Relaxed structures from a DFT study of interstitial O near the interface of amorphous HfO2 on amorphous InGaZn4O7

They can include metastable forms and reference structures, such as a clean host or a free molecule. Learned potentials proposed many of the starting structures, and made any amorphous part.

A periodic cell (Ga11Hf40In11O157Zn44), relaxed in r2SCAN:
263
Lattice="11 0 0 0 11 0 0 0 26.5684" pbc="T T T"
O 4.393 8.604 0.146
O 10.949 7.111 0.561
O 2.951 6.468 0.671
In 1.468 2.513 0.85
O 6.774 8.961 0.926
O 9.718 9.49 0.882
Zn 7.344 7.102 1.121
Zn 0.153 10.782 1.058
O 6.178 5.543 1.322
Zn 5.905 1.786 1.44
O 1.28 4.474 1.483
Zn 2.865 8.36 1.463
O 1.869 9.962 1.457
O 5.173 10.972 1.526
In 7.99 10.505 1.595
O 10.858 1.569 2.03
Zn 4.431 6.015 1.98
Zn 3.327 0.056 2.148
Zn 10.168 7.925 2.187
O 7.805 1.44 2.309
O 2.628 1.856 2.474
Zn 5.536 9.136 2.517
O 5.404 3.236 2.587
O 8.902 4.126 2.684
Zn 6.926 4.364 2.705
Ga 9.3 2.361 2.779
O 8.426 7.257 2.79
O 4.236 7.797 2.887
Zn 1.474 5.178 3.224
O 3.455 5.412 3.61
O 7.045 9.958 3.586
Zn 0.988 1.839 3.716
In 3.738 3.209 3.741
O 0.118 6.514 3.659
O 10.259 9.181 3.917
O 3.986 10.589 4.007
In 9.047 5.714 4.127
Zn 5.783 0.227 4.399
O 1.72 3.521 4.442
O 9.959 1.885 4.52
Zn 8.209 8.699 4.462
O 7.092 4.89 4.629
Ga 3.608 7.035 4.621
O 2.191 8.366 4.569
Zn 10.141 10.949 4.723
Ga 0.407 7.965 4.774
O 5.035 2.064 5.039
O 1.272 0.306 5.092
Ga 2.74 10.039 5.171
Zn 6.371 3.368 5.48
O 8.28 7.208 5.675
O 5.043 7.385 5.722
Zn 1.052 4.697 5.909
O 10.052 4.968 5.868
Zn 9.565 3.073 6.11
Zn 6.528 6.157 6.096
O 8.887 10.403 6.102
O 2.384 6.105 6.222
O 5.996 10.841 6.398
Ga 1.192 1.364 6.64
O 0.103 7.957 6.585
O 7.77 2.429 6.737
Zn 4.684 1.319 6.78
Zn 5.324 8.97 6.81
Ga 7.678 0.509 6.936
O 0.47 3.01 6.928
O 5.353 4.506 6.879
O 3.28 9.505 6.893
In 9.471 6.59 7.327
O 2.861 1.145 7.399
Zn 10.193 9.587 7.363
Zn 3.726 5.346 7.454
Zn 2.008 7.698 7.546
O 0.098 0.322 7.703
O 7.63 5.55 7.971
In 6.588 3.681 8.425
O 6.292 8.354 8.402
O 5.234 2.041 8.519
Ga 2.678 10.481 8.484
O 7.693 0.286 8.749
Zn 0.648 3.914 8.711
O 10.699 5.601 8.729
O 9.385 8.418 8.745
O 3.5 6.915 8.762
O 2.604 4.181 8.898
O 1.465 9.121 8.861
Zn 3.321 2.395 9.206
Ga 0.247 0.963 9.435
Zn 5.758 0.551 9.617
In 6.747 6.51 9.602
Zn 4.582 8.335 9.639
O 4.2 10.268 9.627
O 2.05 0.823 9.825
O 10.671 2.634 9.807
In 7.702 9.375 9.823
O 5.359 4.949 10.047
In 10.918 8.981 10.291
Zn 8.287 1.386 10.423
O 7.376 3.152 10.413
In 3.295 5.574 10.419
O 10.094 10.935 10.377
Ga 10.297 5.953 10.463
O 8.451 6.14 10.872
O 6.215 8.072 10.918
O 6.923 0.043 11.106
O 4.059 2.169 11.052
O 0.536 7.16 11.067
Zn 5.574 3.403 11.365
In 3.338 0.048 11.539
O 8.985 8.907 11.508
Zn 8.445 4.296 11.63
O 3.739 7.312 11.62
O 10.468 4.592 11.721
Zn 10.767 2.658 11.765
O 1.566 9.915 11.952
Zn 2.041 8.059 12.124
O 2.408 4.735 12.154
O 9.094 1.636 12.306
Zn 9.451 10.669 12.254
Zn 2.742 2.735 12.406
Zn 8.291 7.422 12.524
Ga 5.184 8.028 12.578
O 4.751 9.829 12.616
O 1.025 1.899 12.975
Zn 6.428 10.829 12.955
Zn 0.607 5.497 13.061
O 5.155 4.025 13.196
O 6.538 7.034 13.407
O 3.712 0.997 13.465
O 8.205 4.136 13.554
O 1.45 7.171 13.734
Zn 1.062 10.906 13.702
O 6.565 1.644 13.822
Zn 3.501 5.02 13.79
Ga 8.294 2.308 13.883
O 9.553 6.701 13.87
O 10.221 10.003 13.892
Zn 6.506 5.11 13.963
Zn 10.764 8.147 14.302
O 7.18 9.593 14.281
O 2.936 3.202 14.435
O 10.951 4.323 14.63
O 4.514 8.173 14.645
Zn 4.088 10.293 14.582
Hf 4.815 2.24 14.7
O 2.213 9.755 14.897
Hf 1.105 2.711 15.005
O 9.351 1.563 15.194
Hf 9.289 5.29 15.332
Hf 2.587 7.738 15.409
Hf 8.755 10.333 15.38
O 3.075 5.771 15.509
Hf 6.518 7.854 15.518
O 0.983 0.862 15.595
O 7.269 5.909 15.606
O 4.77 0.69 16.022
O 5.077 3.782 16.059
O 0.644 7.95 16.127
O 8.47 8.357 16.121
O 8.205 3.777 16.224
O 7.546 0.48 16.54
O 10.256 10.008 16.636
O 1.813 3.319 16.827
Hf 1.321 10.285 16.868
O 5.389 6.582 17.014
O 5.855 9.117 16.979
O 9.823 6.034 17.122
Hf 8.742 2.087 17.226
Hf 3.371 4.63 17.189
O 2.908 8.766 17.188
Hf 6.603 4.721 17.374
Hf 10.111 8.036 17.467
Hf 5.854 0.075 17.669
O 1.95 0.703 18.084
O 10.249 3.519 18.069
Hf 4.478 7.923 18.194
O 10.158 1.034 18.303
O 7.242 2.861 18.326
O 2.991 6.239 18.37
Hf 0.904 2.302 18.529
O 4.899 4.272 18.527
O 0.355 9.377 18.643
O 7.687 5.806 18.739
O 8.761 8.656 18.924
O 7.495 0.278 19.01
O 4.744 9.876 18.972
O 5.09 1.488 19.213
O 2.326 3.805 19.22
Hf 9.568 5.113 19.192
O 0.281 6.826 19.325
Hf 9.36 10.601 19.572
O 5.633 7.417 19.842
Hf 4.193 3.224 20.111
Hf 1.834 5.666 20.121
Hf 7.208 1.982 20.317
Hf 7.661 7.687 20.309
O 8.649 3.629 20.38
Hf 1.068 8.768 20.387
O 0.631 1.992 20.529
O 2.393 10.308 20.574
Hf 4.355 10.961 20.564
O 10.943 4.662 20.748
O 2.733 7.561 20.671
O 8.981 1.115 20.85
O 8.973 6.393 20.949
O 5.903 3.404 21.122
O 10.874 10.335 21.057
O 3.336 1.661 21.198
O 3.572 4.985 21.216
O 8.349 9.508 21.29
O 6.162 0.511 21.435
Hf 10.007 2.736 21.58
Hf 4.69 7.362 21.685
Hf 1.583 0.712 21.857
O 4.705 9.433 21.898
O 10.954 7.971 22.067
O 6.707 7.979 22.173
O 1.399 5.915 22.334
Hf 10.21 5.89 22.49
O 5.755 5.871 22.649
O 7.864 2.528 22.678
Hf 6.588 10.033 22.726
Hf 9.888 9.857 22.858
O 10.834 1.14 22.955
O 1.729 3.225 22.954
Hf 6.546 4.055 22.988
O 1.623 9.714 23.019
O 10.301 3.932 23.215
Hf 2.947 4.652 23.163
O 3.576 7.272 23.38
O 8.279 5.475 23.459
Hf 1.547 7.699 23.463
O 4.625 3.466 23.639
O 8.283 10.875 23.565
O 2.362 0.977 23.801
O 8.841 8.251 23.786
Hf 7.107 7.068 24.107
O 5.727 0.582 24.237
Hf 0.537 2.455 24.498
O 10.962 6.715 24.486
O 6.058 8.88 24.516
Hf 7.759 1.493 24.665
O 10.771 9.676 24.755
Hf 4.065 1.869 24.864
Zn 9.139 4.13 24.913
O 2.46 5.662 24.873
O 7.182 3.563 24.986
Hf 1.838 10.417 25.026
O 9.545 2.084 25.12
O 5.598 6.1 25.263
O 2.142 8.395 25.29
Hf 3.909 7.147 25.488
O 2.399 2.906 25.587
O 10.986 4.097 25.748
Hf 9.85 8.092 25.652
O 3.666 0.014 25.777
O 8.185 6.999 25.921
O 0.816 0.879 26.061
Hf 5.562 10.17 26.076
O 7.291 0.373 26.322
Zn 5.908 4.389 26.28
O 5.11 2.59 26.389
Hf 1.089 5.64 26.415

A periodic cell (Ga22Hf80In22O315Zn88), relaxed in HSE06:
527
Lattice="11 11 0 -11 11 0 0 0 26.5684" pbc="T T T"
O -6.611 8.597 0.123
O 4.388 8.601 0.1
O -0.052 7.109 0.547
O -0.053 18.112 0.545
O 2.941 6.468 0.633
O 2.942 17.469 0.643
In 1.516 2.509 0.818
In 1.475 13.512 0.842
O -4.23 8.953 0.915
O 6.761 8.956 0.913
O -1.287 9.489 0.89
O -1.287 20.497 0.881
Zn 0.151 10.787 1.045
Zn 0.161 21.788 1.04
Zn -3.66 7.087 1.103
Zn -3.659 18.096 1.102
O -4.839 5.535 1.316
O -4.831 16.541 1.317
O 1.295 4.463 1.425
Zn -8.145 8.364 1.426
Zn 2.859 8.364 1.413
O 1.867 9.966 1.444
Zn -5.081 12.773 1.414
Zn 5.901 12.776 1.412
O -9.146 9.957 1.504
O -5.828 10.96 1.523
O 5.158 10.965 1.5
O 1.291 15.47 1.463
In -3.017 10.492 1.575
In 7.974 10.495 1.563
O -0.113 1.588 1.996
Zn 4.423 6.039 1.952
O -0.125 12.578 2.021
Zn 4.416 17.029 1.966
Zn 3.318 11.065 2.144
Zn -0.833 7.912 2.177
Zn -7.673 11.05 2.153
Zn -0.825 18.922 2.178
O -3.166 12.412 2.297
O 7.832 12.421 2.268
O -8.35 12.862 2.441
Zn -5.464 9.138 2.507
Zn 5.52 9.146 2.498
O 2.63 12.869 2.465
O -5.558 14.196 2.604
O 5.411 14.205 2.591
Ga -1.684 2.352 2.739
O -2.105 4.111 2.677
Zn -4.084 4.355 2.698
O -2.09 15.113 2.677
Zn -4.069 15.366 2.692
O -2.57 7.23 2.78
Ga -1.688 13.351 2.762
O -2.562 18.232 2.776
O -6.778 7.807 2.869
O 4.209 7.808 2.862
Zn 1.484 5.164 3.168
Zn 1.485 16.17 3.205
O 3.466 5.4 3.568
O 0.122 6.494 3.648
O -3.955 9.943 3.576
O 7.043 9.947 3.568
O 3.465 16.418 3.613
Zn 0.999 1.829 3.689
Zn 0.995 12.85 3.716
In -7.247 14.207 3.708
In 3.746 14.204 3.73
O 0.126 17.504 3.66
O -0.741 9.163 3.922
O -0.742 20.165 3.921
O -7.015 10.578 4.015
O 3.981 10.59 4.003
In -1.955 5.69 4.112
In -1.94 16.692 4.113
O 1.734 3.513 4.392
Zn -2.783 8.658 4.413
Zn 8.207 8.651 4.397
Zn -5.219 11.227 4.391
Zn 5.779 11.21 4.408
O 1.741 14.53 4.433
O -1.038 1.871 4.48
O -1.03 12.879 4.502
O -3.906 4.871 4.621
Ga 3.593 7.021 4.595
O 2.185 8.365 4.578
O -3.889 15.874 4.614
Ga 3.626 18.049 4.597
O 2.191 19.348 4.6
Zn -0.855 10.941 4.719
Zn 10.126 10.939 4.719
Ga 0.408 7.94 4.762
Ga 0.403 18.95 4.775
O -5.984 13.074 5.034
O 5.02 13.074 5.046
O -9.722 11.302 5.085
O 1.279 11.311 5.096
Ga -8.262 10.03 5.174
Ga 2.738 10.037 5.165
Zn -4.622 14.358 5.473
Zn 6.367 14.364 5.499
O -2.716 7.185 5.662
O -5.942 7.395 5.694
O 5.043 7.378 5.676
O -2.711 18.19 5.659
O -0.96 4.95 5.845
Zn 1.038 4.67 5.852
Zn 1.062 15.683 5.912
O -0.942 15.957 5.85
Zn -1.437 3.049 6.077
Zn -4.475 6.143 6.077
O 2.379 6.076 6.133
O -2.097 10.429 6.111
O 8.903 10.433 6.126
Zn -1.422 14.062 6.097
Zn -4.471 17.149 6.052
O 2.387 17.09 6.275
O 6.005 10.837 6.395
O -4.987 10.863 6.388
Ga 1.193 1.346 6.635
O 0.098 7.931 6.571
O 0.085 18.938 6.58
Ga 1.199 12.349 6.653
O -3.225 13.429 6.733
O 7.772 13.419 6.744
Zn -5.642 8.99 6.755
Zn 5.318 8.953 6.79
Zn -6.323 12.328 6.772
Zn 4.686 12.31 6.782
O 0.468 2.99 6.896
O -7.7 9.509 6.89
O 3.287 9.517 6.884
Ga -3.31 11.521 6.938
O 0.479 13.995 6.926
O -5.635 15.498 6.864
O 5.368 15.518 6.899
Ga 7.675 11.505 6.956
In -1.538 6.567 7.308
Zn -0.806 9.576 7.345
In -1.526 17.564 7.306
Zn 3.714 5.327 7.378
O -8.144 12.133 7.396
O 2.865 12.136 7.409
Zn -0.816 20.572 7.364
Zn 1.996 7.691 7.501
Zn 3.717 16.311 7.494
Zn 2 18.672 7.556
O 0.129 0.298 7.713
O 0.119 11.303 7.714
O -3.366 5.539 7.989
O -3.361 16.534 7.958
O 6.25 8.337 8.409
O -4.663 8.361 8.363
In -4.428 14.688 8.418
In 6.595 14.669 8.43
Ga -8.326 10.477 8.475
Ga 2.682 10.477 8.494
O -5.768 13.049 8.513
O 5.258 13.032 8.513
O 3.461 6.864 8.638
Zn 0.629 3.896 8.684
O -0.337 5.574 8.717
O -1.622 8.405 8.719
O -3.301 11.284 8.749
Zn 0.652 14.893 8.723
O -0.308 16.581 8.714
O -1.622 19.406 8.749
O 1.475 9.111 8.846
O 7.688 11.261 8.766
O 3.51 17.914 8.846
O 1.471 20.108 8.847
O 2.587 4.158 8.886
O 2.62 15.164 8.912
Zn -7.681 13.384 9.213
Zn 3.337 13.37 9.22
Ga 0.262 0.943 9.437
Ga 0.269 11.931 9.449
Zn -6.365 8.378 9.49
In -4.255 6.479 9.606
Zn 4.521 8.302 9.55
O -6.802 10.28 9.61
O 4.207 10.255 9.636
Zn -5.247 11.55 9.599
Zn 5.758 11.539 9.632
In -4.234 17.506 9.563
O -0.305 2.61 9.804
In -3.304 9.366 9.792
In 7.725 9.369 9.834
O -8.937 11.805 9.829
O 2.068 11.802 9.835
O -0.308 13.597 9.812
O 5.368 15.917 10.037
O -5.646 15.978 10.03
In -0.094 8.944 10.236
In 3.278 5.581 10.345
In -0.066 19.967 10.281
Ga -0.722 5.935 10.449
O -0.866 10.88 10.378
O 10.128 10.918 10.393
Zn -2.753 12.395 10.426
O 7.391 14.133 10.412
O -3.654 14.162 10.396
In 3.319 16.539 10.45
Ga -0.697 16.949 10.446
Zn 8.278 12.358 10.46
O -2.54 17.134 10.846
O -2.565 6.117 10.872
O -4.91 8.014 10.862
O 6.336 8.041 10.906
O 0.508 7.157 11.021
O 4.1 13.105 11.047
O 0.557 18.148 11.03
O -4.089 11.014 11.087
O 6.926 11.01 11.129
O -6.953 13.181 11.066
O 3.74 7.448 11.299
Zn -5.452 14.441 11.372
Zn 5.587 14.367 11.361
O -2.071 8.882 11.466
In -7.665 11.055 11.547
O -1.97 19.902 11.504
Zn -2.549 4.278 11.642
In 3.385 10.992 11.563
Zn -2.55 15.293 11.6
O -0.529 4.575 11.703
O -0.546 15.579 11.691
Zn -0.228 2.633 11.76
Zn -0.227 13.644 11.771
O -9.393 9.87 11.942
O 1.634 9.901 11.992
O 3.711 17.99 12.001
Zn 2.056 8.017 12.113
O 2.347 15.628 12.086
Zn 2.054 19.011 12.142
O 2.466 4.824 12.158
Zn -1.577 10.643 12.214
Zn 9.49 10.64 12.281
O -1.924 12.629 12.276
O 9.112 12.613 12.328
Zn 2.756 2.814 12.408
Ga 5.199 8.003 12.402
Zn 2.759 13.683 12.397
Zn -2.725 7.404 12.513
Zn -2.712 18.422 12.495
Ga -5.836 7.989 12.569
O -6.282 9.781 12.571
O 4.788 9.785 12.722
Zn -4.629 10.824 12.936
O 1.058 1.906 12.962
Zn 6.459 10.805 13.006
O 1.029 12.877 12.978
Zn 0.603 16.457 13.042
Zn 0.594 5.462 13.06
O 5.175 15.031 13.177
O -5.839 15.069 13.215
O -4.464 7.051 13.41
O 6.533 7.134 13.442
O -7.256 11.974 13.477
O 3.737 12.008 13.455
O -2.812 15.126 13.523
O -2.793 4.119 13.566
O 1.321 7.17 13.688
Zn -9.903 10.892 13.704
Zn 1.046 10.882 13.702
Zn 3.5 16.098 13.652
O 1.402 18.14 13.743
O -4.461 12.646 13.798
O 6.583 12.644 13.828
Ga -2.736 13.301 13.849
Zn 3.526 5.101 13.867
O -1.514 6.678 13.88
O 3.985 7.495 13.898
O -0.815 10.007 13.857
Ga 8.308 13.295 13.896
Zn -4.477 16.174 13.929
O -1.477 17.681 13.863
O -0.743 21 13.937
Zn -4.481 5.119 13.967
Zn -0.323 8.147 14.252
O -3.843 9.624 14.283
O 7.289 9.625 14.348
Zn -0.263 19.111 14.331
O 2.942 3.22 14.415
O 2.971 14.231 14.413
O -0.06 4.304 14.641
Zn -6.902 10.291 14.601
Zn 4.027 10.383 14.632
O -0.044 15.278 14.601
O -6.467 8.216 14.685
Hf -6.19 13.258 14.706
Hf 4.838 13.292 14.68
O -8.778 9.741 14.885
O 2.204 9.739 14.934
Hf 1.115 2.697 15.003
O 4.541 8.226 15.017
Hf 1.155 13.709 14.985
O -1.708 12.537 15.166
O 9.367 12.579 15.222
Hf -1.718 5.29 15.35
Hf -1.709 16.246 15.301
Hf 2.429 7.693 15.421
Hf -2.265 10.367 15.364
O 3.109 16.775 15.449
Hf 2.595 18.73 15.38
Hf -4.498 7.871 15.518
Hf 6.697 7.884 15.545
Hf 8.853 10.357 15.462
O 2.937 5.748 15.634
O -3.74 5.924 15.618
O -10.002 11.848 15.588
O 0.986 11.871 15.593
O -3.703 16.905 15.588
O -6.223 11.713 16.039
O 4.787 11.734 16.014
O 5.102 14.804 16.05
O 0.548 7.903 16.092
O -2.552 8.384 16.11
O -5.957 14.795 16.082
O 0.668 18.952 16.127
O -2.814 3.799 16.239
O -2.823 14.762 16.201
O -2.427 19.356 16.161
O -0.747 10.011 16.589
O -3.461 11.476 16.568
O 7.589 11.488 16.586
O 1.805 3.277 16.829
O 1.831 14.328 16.816
O -0.696 20.998 16.771
Hf -9.642 10.255 16.873
Hf 1.303 10.293 16.889
O -5.624 6.58 17.021
O 5.468 6.575 17.042
O -5.132 9.114 17.015
O 5.889 9.13 16.959
O -8.052 8.763 17.142
Hf 3.372 15.658 17.144
O -1.19 16.997 17.067
Hf 3.345 4.609 17.25
O -1.211 6.053 17.15
O 2.825 8.727 17.227
Hf -2.269 13.092 17.218
Hf 8.744 13.128 17.247
Hf -4.415 4.741 17.381
Hf -0.96 8.07 17.445
Hf -4.403 15.743 17.365
Hf -0.775 18.949 17.546
Hf -5.151 11.079 17.684
Hf 5.859 11.091 17.658
O -0.758 14.5 18.042
O -0.756 3.536 18.07
Hf 4.489 7.929 18.136
O -9.08 11.689 18.1
O 1.942 11.711 18.084
Hf -6.524 7.939 18.187
O -0.874 1.056 18.343
O -0.859 12.026 18.294
O -3.74 13.874 18.333
O 7.227 13.863 18.332
O 2.963 17.244 18.349
O 3.032 6.238 18.448
Hf 0.888 2.296 18.528
Hf 0.892 13.308 18.518
O -6.078 15.284 18.541
O 4.868 15.269 18.506
O 0.292 9.386 18.631
O -3.296 16.838 18.74
O 0.564 20.219 18.657
O -3.335 5.825 18.763
O -2.279 8.669 18.922
O 4.721 9.888 18.921
O -2.167 19.645 18.949
O -6.29 9.898 18.983
O -3.521 11.282 19.031
O 7.445 11.262 19.046
O 2.336 3.811 19.197
Hf -1.453 5.125 19.204
O -5.893 12.503 19.225
O 5.077 12.492 19.206
O 2.294 14.808 19.216
Hf -1.427 16.096 19.174
O 0.17 17.649 19.192
O 0.312 6.845 19.364
Hf -1.655 10.608 19.579
Hf 9.297 10.614 19.59
O -5.385 7.43 19.846
O 5.612 7.447 19.823
Hf 1.832 5.669 20.145
Hf 4.156 14.222 20.09
Hf -6.784 14.254 20.118
Hf 1.802 16.671 20.087
Hf -3.356 7.682 20.302
Hf -3.781 12.995 20.32
Hf 7.167 12.99 20.325
Hf -3.337 18.661 20.273
O -2.375 3.643 20.377
Hf 1.04 8.746 20.366
O -2.343 14.613 20.39
O 0.605 2.035 20.528
Hf 4.343 10.951 20.536
O 0.622 12.975 20.514
Hf 1.144 19.897 20.485
O 2.385 10.28 20.569
O -8.586 10.413 20.636
Hf -6.618 11.007 20.58
O 2.713 18.569 20.662
O -0.085 4.673 20.75
O 2.678 7.539 20.78
O -0.068 15.644 20.759
O -2.028 6.406 20.94
O -2.02 12.112 20.859
O 8.941 12.135 20.859
O -2.043 17.374 20.952
O -0.161 21.383 21.035
O -0.137 10.314 21.052
O -5.08 14.419 21.128
O 5.864 14.412 21.112
O 3.317 12.642 21.169
O -7.638 12.717 21.192
O 3.53 15.97 21.194
O 3.541 4.939 21.259
O -2.662 9.505 21.297
O 8.329 9.521 21.285
O 6.129 11.52 21.434
O -4.83 11.528 21.457
Hf -1.032 2.751 21.575
Hf -0.983 13.728 21.579
Hf -6.32 7.385 21.683
Hf 4.696 7.362 21.678
Hf 1.573 11.692 21.842
O -6.282 9.445 21.892
O 4.723 9.427 21.865
Hf -9.409 11.836 21.88
O -0.055 18.963 22.044
O -0.041 7.952 22.062
O 6.716 7.967 22.145
O -4.299 7.971 22.169
O 1.38 16.918 22.318
O 1.38 5.857 22.362
Hf -0.805 5.899 22.49
Hf -0.803 16.873 22.471
O -5.278 5.88 22.644
O 5.763 5.876 22.643
Hf -4.395 10.023 22.715
Hf 6.605 10.02 22.685
O -3.151 13.526 22.695
O 7.828 13.54 22.666
O 1.662 3.101 22.903
Hf -1.105 9.846 22.861
O -0.165 12.135 22.947
Hf -1.098 20.865 22.855
O -0.176 1.132 22.982
O -9.454 9.696 22.972
O 1.581 9.714 23.018
O 1.714 14.223 22.952
Hf -4.465 15.058 22.997
Hf 6.509 15.065 22.973
Hf 2.923 15.654 23.137
O -0.733 3.934 23.213
Hf 2.871 4.548 23.168
O -0.709 14.925 23.212
O -2.746 5.483 23.439
O 3.603 7.315 23.385
Hf 1.575 7.681 23.422
O 3.551 18.282 23.363
O -2.727 16.47 23.466
Hf 1.514 18.678 23.459
O -2.715 10.862 23.571
O 8.282 10.882 23.55
O -6.399 14.457 23.633
O 4.597 14.476 23.629
O -2.153 8.241 23.777
O -8.531 11.909 23.759
O 2.353 11.968 23.785
O -2.156 19.265 23.78
Hf -3.899 7.073 24.106
Hf -3.888 18.077 24.089
O 5.719 11.603 24.232
O -5.276 11.59 24.255
Hf 0.452 2.466 24.522
O -0.028 6.724 24.473
O -4.933 8.891 24.502
O 6.08 8.899 24.482
Hf 0.529 13.451 24.493
O -0.052 17.716 24.481
Hf 7.719 12.489 24.64
Hf -3.237 12.49 24.652
O 2.46 5.654 24.834
O -0.25 9.691 24.769
Hf 4.046 12.867 24.848
O 2.435 16.679 24.847
O -0.227 20.68 24.759
Zn -1.911 4.147 24.904
Hf -6.921 12.846 24.863
Zn -1.871 15.122 24.904
Hf -9.162 10.421 24.975
Hf 1.825 10.409 25.009
O -3.836 14.549 24.988
O 7.149 14.568 24.962
O -1.504 2.101 25.141
O -1.46 13.085 25.12
O -5.413 6.114 25.253
O 5.606 6.109 25.251
O 2.123 8.383 25.261
O 2.149 19.417 25.261
O 2.362 2.915 25.511
Hf -7.107 7.149 25.464
Hf 3.908 7.137 25.458
Hf -1.143 8.09 25.639
O 2.386 13.906 25.58
Hf -1.156 19.099 25.645
O -0.052 4.126 25.725
O 3.659 11.008 25.745
O -0.021 15.095 25.742
O -7.347 11.013 25.798
O -2.808 6.994 25.908
O -2.814 18.007 25.907
O 0.824 0.884 26.028
Hf 5.553 10.17 26.048
Hf -5.445 10.167 26.075
O 0.82 11.881 26.051
O -3.727 11.382 26.325
O 7.274 11.368 26.303
Zn -5.105 15.392 26.27
Zn 5.881 15.39 26.264
Hf 1.083 5.648 26.373
O -5.935 13.61 26.403
O 5.087 13.592 26.374
Hf 1.078 16.632 26.398
